Relaxed structures from a DFT study of ethylenediamine adsorbed on hydroxylated α-Al2O3(0001), with 15.3 bridging OH per nm²

They can include metastable forms and reference structures, such as a clean host or a free molecule. Learned potentials proposed many of the starting structures, and made any amorphous part.

The free adsorbate (C2H8N2), relaxed in r2SCAN+rVV10:
12
C2H8N2
N 1.357 0.78 -0.538
C 0.48 -0.369 -0.724
C -0.885 -0.064 -0.136
N -0.763 0.144 1.31
H 1.344 1.03 0.445
H 2.311 0.551 -0.782
H 0.373 -0.568 -1.794
H 0.857 -1.298 -0.261
H -1.585 -0.868 -0.408
H -1.254 0.865 -0.577
H -1.613 0.541 1.688
H -0.622 -0.743 1.778

A slab (Al49C2H29N2O84), relaxed in r2SCAN+rVV10 with the first 35 atoms held:
166
Lattice="12.5758 0 0 -6.2879 10.891 0 0 0 28" pbc="T T F"
Al 0.001 0 5
Al 8.085 1.556 5
Al 3.594 3.112 5
Al -0.897 4.668 5
Al 7.187 6.224 5
Al 2.696 7.78 5
Al -1.796 9.335 5
O 11.002 0.59 5.137
O 1.299 1.069 5.137
O 3.871 1.453 5.137
O 6.511 2.146 5.137
O 9.383 2.625 5.137
O -0.621 3.009 5.137
O 2.019 3.702 5.137
O 4.892 4.181 5.137
O 7.464 4.565 5.137
O -2.472 5.258 5.137
O 0.401 5.737 5.137
O 2.972 6.121 5.137
O 5.612 6.814 5.137
O -4.091 7.293 5.137
O -1.519 7.677 5.137
O 1.121 8.369 5.137
O 3.994 8.848 5.137
O 6.565 9.233 5.137
O -3.37 9.925 5.137
O -0.498 10.404 5.137
O 2.074 10.789 5.137
Al 5.391 1.038 6.002
Al 0.899 2.594 6.002
Al 8.984 4.149 6.002
Al 4.492 5.705 6.002
Al 0.001 7.261 6.002
Al -4.49 8.817 6.002
Al 3.594 10.373 6.002
Al 2.696 0.52 6.281
Al 10.78 2.075 6.281
Al 6.288 3.631 6.282
Al 1.797 5.186 6.28
Al -2.694 6.743 6.281
Al 5.391 8.299 6.281
Al 0.899 9.855 6.28
O 4.275 0.065 7.279
O 6.789 0.56 7.278
O 9.598 0.933 7.279
O -0.217 1.622 7.28
O 2.297 2.116 7.277
O 5.106 2.49 7.279
O 7.868 3.177 7.282
O 10.381 3.67 7.278
O 0.614 4.045 7.277
O 3.378 4.734 7.28
O 5.891 5.228 7.279
O 8.699 5.6 7.28
O -1.115 6.289 7.28
O 1.4 6.783 7.278
O 4.21 7.157 7.28
O 6.969 7.844 7.283
O -3.092 8.338 7.278
O -0.283 8.712 7.278
O 2.479 9.4 7.28
O 4.993 9.894 7.279
O -4.775 10.266 7.278
Al -0.897 4.666 8.148
Al 2.697 7.778 8.149
Al -1.796 9.335 8.149
Al 0.004 0 8.152
Al 8.085 1.554 8.152
Al 3.594 3.111 8.153
Al 7.188 6.221 8.154
Al 5.385 1.039 8.612
Al 0.898 2.592 8.611
Al 8.977 4.149 8.613
Al 4.49 5.704 8.61
Al -0.002 7.263 8.608
Al -4.493 8.819 8.613
Al 3.592 10.374 8.611
O 8.361 0.12 9.463
O 11.185 0.476 9.469
O 1.109 0.959 9.46
O 3.866 1.676 9.458
O 6.692 2.032 9.472
O 9.198 2.52 9.466
O -0.621 3.234 9.464
O 2.2 3.595 9.461
O 4.704 4.079 9.467
O 7.459 4.787 9.469
O -2.29 5.146 9.467
O 0.212 5.635 9.463
O 2.972 6.346 9.464
O 5.794 6.698 9.477
O 8.297 7.187 9.467
O -1.52 7.9 9.461
O 1.306 8.258 9.466
O 3.809 8.744 9.467
O 6.566 9.454 9.468
O -3.189 9.813 9.47
O -0.681 10.298 9.46
Al 2.694 0.524 10.401
Al 10.783 2.072 10.385
Al 6.278 3.622 10.399
Al 1.794 5.183 10.378
Al -2.694 6.743 10.383
Al 5.394 8.297 10.387
Al 0.9 9.854 10.383
Al 12.558 0.02 10.723
Al 8.063 1.577 10.723
Al 3.568 3.117 10.726
Al -0.923 4.688 10.716
Al 7.166 6.24 10.727
Al 2.673 7.801 10.717
Al -1.817 9.357 10.716
O 6.944 0.44 11.613
H 4.818 0.62 11.623
O 9.606 1.098 11.568
O -0.419 1.544 11.626
O 2.426 2.004 11.582
H 0.347 2.145 11.642
O 5.108 2.668 11.58
O 7.673 3.099 11.629
O -2.042 3.554 11.612
H 8.433 3.706 11.636
O 0.616 4.226 11.579
O 3.177 4.666 11.617
O 6.06 5.107 11.64
H 3.921 5.291 11.584
O 8.712 5.769 11.569
O -1.318 6.211 11.627
O 1.551 6.669 11.611
H -0.566 6.827 11.641
O 4.212 7.321 11.578
O 6.766 7.765 11.632
O -2.937 8.223 11.612
O -0.274 8.875 11.564
O 2.276 9.32 11.629
O 5.146 9.775 11.616
H 3.026 9.938 11.647
O -4.771 10.444 11.591
O -2.206 10.876 11.615
H 7.518 8.382 11.657
H 7.354 0.151 12.431
H -1.626 3.259 12.425
H 6.522 4.746 12.403
H 1.969 6.38 12.425
H -2.523 7.926 12.425
H 5.57 9.49 12.429
H 9.77 1.37 12.471
H 2.678 1.763 12.495
H 5.169 2.978 12.498
H 0.734 4.564 12.467
H 8.88 6.036 12.471
H 4.364 7.639 12.467
H -0.105 9.147 12.465
H -4.606 10.79 12.47
H 4.628 4.715 13.604
H 4.279 1.361 13.78
H 2.62 3.76 13.937
N 3.362 1.279 14.208
N 4.659 3.906 14.217
H 3.289 0.321 14.528
C 3.324 3.649 14.766
H 5.322 4.103 14.958
C 3.225 2.234 15.306
H 3.04 4.359 15.556
H 2.241 2.097 15.763
H 3.976 2.095 16.101

A slab (Al49C2H29N2O84), relaxed in r2SCAN+rVV10 with the first 35 atoms held:
166
Lattice="12.5758 0 0 -6.2879 10.891 0 0 0 28" pbc="T T F"
Al 0.001 0 5
Al 8.085 1.556 5
Al 3.594 3.112 5
Al -0.897 4.668 5
Al 7.187 6.224 5
Al 2.696 7.78 5
Al -1.796 9.335 5
O 11.002 0.59 5.137
O 1.299 1.069 5.137
O 3.871 1.453 5.137
O 6.511 2.146 5.137
O 9.383 2.625 5.137
O -0.621 3.009 5.137
O 2.019 3.702 5.137
O 4.892 4.181 5.137
O 7.464 4.565 5.137
O -2.472 5.258 5.137
O 0.401 5.737 5.137
O 2.972 6.121 5.137
O 5.612 6.814 5.137
O -4.091 7.293 5.137
O -1.519 7.677 5.137
O 1.121 8.369 5.137
O 3.994 8.848 5.137
O 6.565 9.233 5.137
O -3.37 9.925 5.137
O -0.498 10.404 5.137
O 2.074 10.789 5.137
Al 5.391 1.038 6.002
Al 0.899 2.594 6.002
Al 8.984 4.149 6.002
Al 4.492 5.705 6.002
Al 0.001 7.261 6.002
Al -4.49 8.817 6.002
Al 3.594 10.373 6.002
Al 2.696 0.52 6.281
Al 10.78 2.075 6.281
Al 6.289 3.631 6.282
Al 1.798 5.186 6.28
Al -2.695 6.742 6.281
Al 5.391 8.298 6.281
Al 0.899 9.854 6.28
O 4.275 0.064 7.281
O 6.789 0.558 7.277
O 9.598 0.932 7.279
O -0.216 1.621 7.28
O 2.297 2.116 7.277
O 5.106 2.487 7.278
O 7.868 3.177 7.281
O 10.381 3.671 7.278
O 0.614 4.045 7.278
O 3.376 4.734 7.278
O 5.891 5.228 7.278
O 8.699 5.601 7.28
O -1.115 6.289 7.281
O 1.399 6.782 7.279
O 4.209 7.157 7.279
O 6.971 7.845 7.283
O -3.092 8.339 7.28
O -0.283 8.711 7.279
O 2.479 9.4 7.28
O 4.994 9.894 7.279
O -4.774 10.267 7.28
Al 0.004 0 8.149
Al -0.898 4.665 8.149
Al 2.698 7.777 8.149
Al -1.795 9.335 8.149
Al 8.085 1.554 8.152
Al 3.595 3.112 8.151
Al 7.187 6.222 8.156
Al 5.386 1.039 8.611
Al 0.898 2.594 8.611
Al 8.976 4.15 8.614
Al 4.491 5.704 8.611
Al -0.001 7.261 8.61
Al -4.492 8.817 8.614
Al 3.592 10.373 8.61
O 8.363 0.12 9.463
O 11.186 0.477 9.468
O 1.112 0.964 9.465
O 3.865 1.671 9.461
O 6.694 2.029 9.469
O 9.198 2.52 9.465
O -0.622 3.233 9.463
O 2.202 3.593 9.464
O 4.701 4.074 9.457
O 7.458 4.787 9.466
O -2.289 5.145 9.468
O 0.214 5.633 9.466
O 2.973 6.344 9.466
O 5.795 6.703 9.47
O 8.298 7.187 9.47
O -1.521 7.899 9.463
O 1.306 8.256 9.467
O 3.809 8.744 9.466
O 6.567 9.456 9.47
O -3.191 9.813 9.479
O -0.682 10.297 9.463
Al 2.693 0.524 10.402
Al 10.781 2.074 10.385
Al 6.28 3.623 10.4
Al 1.799 5.181 10.384
Al -2.696 6.74 10.386
Al 5.393 8.294 10.387
Al 0.903 9.854 10.381
Al 12.553 0.019 10.715
Al 8.062 1.581 10.723
Al 3.576 3.121 10.72
Al -0.921 4.688 10.72
Al 7.162 6.235 10.732
Al 2.674 7.798 10.719
Al -1.812 9.349 10.714
O 6.949 0.437 11.619
H 4.824 0.623 11.624
O 9.606 1.099 11.569
O -0.418 1.542 11.627
O 2.446 2.004 11.604
H 0.339 2.154 11.637
O 5.114 2.665 11.568
O 7.665 3.098 11.626
O -2.039 3.554 11.614
H 8.41 3.721 11.649
O 0.62 4.215 11.571
O 3.172 4.65 11.633
O 6.022 5.114 11.595
H 3.936 5.255 11.638
O 8.71 5.766 11.567
O -1.319 6.21 11.63
O 1.552 6.665 11.612
H -0.565 6.824 11.645
O 4.211 7.328 11.578
O 6.765 7.762 11.636
O -2.936 8.225 11.617
O -0.271 8.873 11.564
O 2.276 9.32 11.629
O 5.146 9.777 11.615
H 3.031 9.933 11.646
O -4.778 10.454 11.603
O -2.197 10.872 11.619
H 7.521 8.371 11.665
H 7.384 0.133 12.419
H -1.625 3.26 12.429
H 1.968 6.373 12.427
H -2.526 7.917 12.428
H 5.571 9.487 12.425
H 9.765 1.381 12.469
H 2.769 1.812 12.501
H 5.211 3.002 12.474
H 0.77 4.503 12.471
H 6.292 4.806 12.464
H 8.874 6.005 12.478
H 4.362 7.642 12.469
H -0.099 9.143 12.466
H -4.7 10.867 12.465
H 3.573 0.271 13.536
H 3.793 3.67 13.846
H 5.541 1.257 13.88
N 3.504 1.035 14.21
N 4.733 3.722 14.23
H 4.848 4.666 14.58
C 4.847 1.331 14.722
H 2.888 0.759 14.965
C 4.923 2.736 15.292
H 5.175 0.617 15.49
H 5.916 2.886 15.723
H 4.194 2.834 16.112

A slab (Al49C2H29N2O84), relaxed in r2SCAN+rVV10 with the first 35 atoms held:
166
Lattice="12.5758 0 0 -6.2879 10.891 0 0 0 28" pbc="T T F"
Al 0.001 0 5
Al 8.085 1.556 5
Al 3.594 3.112 5
Al -0.897 4.668 5
Al 7.187 6.224 5
Al 2.696 7.78 5
Al -1.796 9.335 5
O 11.002 0.59 5.137
O 1.299 1.069 5.137
O 3.871 1.453 5.137
O 6.511 2.146 5.137
O 9.383 2.625 5.137
O -0.621 3.009 5.137
O 2.019 3.702 5.137
O 4.892 4.181 5.137
O 7.464 4.565 5.137
O -2.472 5.258 5.137
O 0.401 5.737 5.137
O 2.972 6.121 5.137
O 5.612 6.814 5.137
O -4.091 7.293 5.137
O -1.519 7.677 5.137
O 1.121 8.369 5.137
O 3.994 8.848 5.137
O 6.565 9.233 5.137
O -3.37 9.925 5.137
O -0.498 10.404 5.137
O 2.074 10.789 5.137
Al 5.391 1.038 6.002
Al 0.899 2.594 6.002
Al 8.984 4.149 6.002
Al 4.492 5.705 6.002
Al 0.001 7.261 6.002
Al -4.49 8.817 6.002
Al 3.594 10.373 6.002
Al 2.695 0.518 6.281
Al 10.78 2.074 6.281
Al 6.289 3.631 6.281
Al 1.797 5.187 6.281
Al -2.695 6.743 6.281
Al 5.391 8.299 6.282
Al 0.899 9.854 6.281
O 4.276 0.064 7.279
O 6.789 0.559 7.278
O 9.597 0.933 7.279
O -0.218 1.622 7.28
O 2.296 2.116 7.276
O 5.107 2.489 7.278
O 7.869 3.178 7.281
O 10.382 3.671 7.279
O 0.614 4.046 7.278
O 3.377 4.733 7.281
O 5.891 5.226 7.28
O 8.7 5.6 7.28
O -1.114 6.289 7.281
O 1.4 6.782 7.28
O 4.208 7.155 7.281
O 6.97 7.843 7.28
O -3.092 8.338 7.279
O -0.283 8.711 7.28
O 2.478 9.4 7.281
O 4.991 9.895 7.278
O -4.774 10.267 7.278
Al 3.594 3.108 8.147
Al -0.896 4.666 8.148
Al 0.002 -0.001 8.154
Al 8.085 1.554 8.15
Al 7.188 6.223 8.152
Al 2.697 7.778 8.15
Al -1.797 9.335 8.152
Al 5.385 1.038 8.612
Al 0.897 2.591 8.611
Al 8.979 4.15 8.611
Al 4.49 5.704 8.612
Al -0.002 7.263 8.61
Al -4.494 8.82 8.613
Al 3.593 10.374 8.611
O 8.361 0.12 9.464
O 11.184 0.476 9.469
O 1.108 0.962 9.459
O 3.863 1.672 9.454
O 6.696 2.033 9.468
O 9.198 2.521 9.467
O -0.62 3.235 9.466
O 2.199 3.597 9.466
O 4.703 4.075 9.468
O 7.462 4.788 9.467
O -2.289 5.146 9.468
O 0.214 5.634 9.468
O 2.972 6.341 9.47
O 5.795 6.7 9.471
O 8.298 7.189 9.468
O -1.519 7.899 9.465
O 1.306 8.255 9.47
O 3.806 8.743 9.466
O 6.558 9.452 9.457
O -3.184 9.81 9.471
O -0.682 10.299 9.466
Al 2.683 0.51 10.409
Al 10.783 2.07 10.384
Al 6.289 3.629 10.392
Al 1.796 5.183 10.387
Al -2.695 6.743 10.384
Al 5.392 8.298 10.386
Al 0.902 9.853 10.384
Al 12.562 0.016 10.728
Al 8.064 1.577 10.721
Al 3.571 3.118 10.708
Al -0.924 4.686 10.716
Al 7.164 6.246 10.726
Al 2.676 7.8 10.72
Al -1.816 9.357 10.722
O 5.114 2.648 11.549
O 6.944 0.441 11.615
H 4.827 0.611 11.634
O 9.605 1.099 11.569
O -0.423 1.546 11.626
O 2.438 2.001 11.574
H 0.344 2.145 11.634
O 7.665 3.097 11.632
O -2.045 3.555 11.611
O 0.612 4.228 11.595
O 3.176 4.64 11.646
O 6.039 5.111 11.615
O 8.707 5.769 11.57
O -1.318 6.209 11.63
O 1.559 6.663 11.62
H -0.568 6.828 11.641
O 4.214 7.322 11.574
O 6.765 7.769 11.63
O -2.931 8.221 11.622
H 7.505 8.401 11.648
O -0.272 8.875 11.568
O 2.275 9.32 11.63
O 5.141 9.777 11.614
H 3.03 9.933 11.649
O -4.773 10.44 11.566
O -2.205 10.876 11.634
H 8.419 3.71 11.651
H 3.936 5.248 11.654
H 7.359 0.149 12.43
H 2.787 1.792 12.449
H -1.63 3.26 12.425
H 6.436 4.804 12.433
H 1.99 6.382 12.431
H -2.499 7.91 12.421
H 5.562 9.5 12.432
H 9.771 1.37 12.471
H 5.244 2.807 12.483
H 0.703 4.614 12.466
H 8.868 6.046 12.472
H 4.379 7.619 12.468
H -0.103 9.151 12.468
H -4.617 10.661 12.506
H 2.973 3.598 13.597
H 3.247 0.235 13.883
H 1.094 2.294 13.868
N 3.072 2.813 14.239
N -3.958 10.887 14.252
H -3.89 9.943 14.613
C 1.775 2.333 14.723
H 3.655 3.109 15.014
C 1.914 0.932 15.295
H 1.322 2.986 15.484
H 0.944 0.61 15.682
H 2.61 0.962 16.149
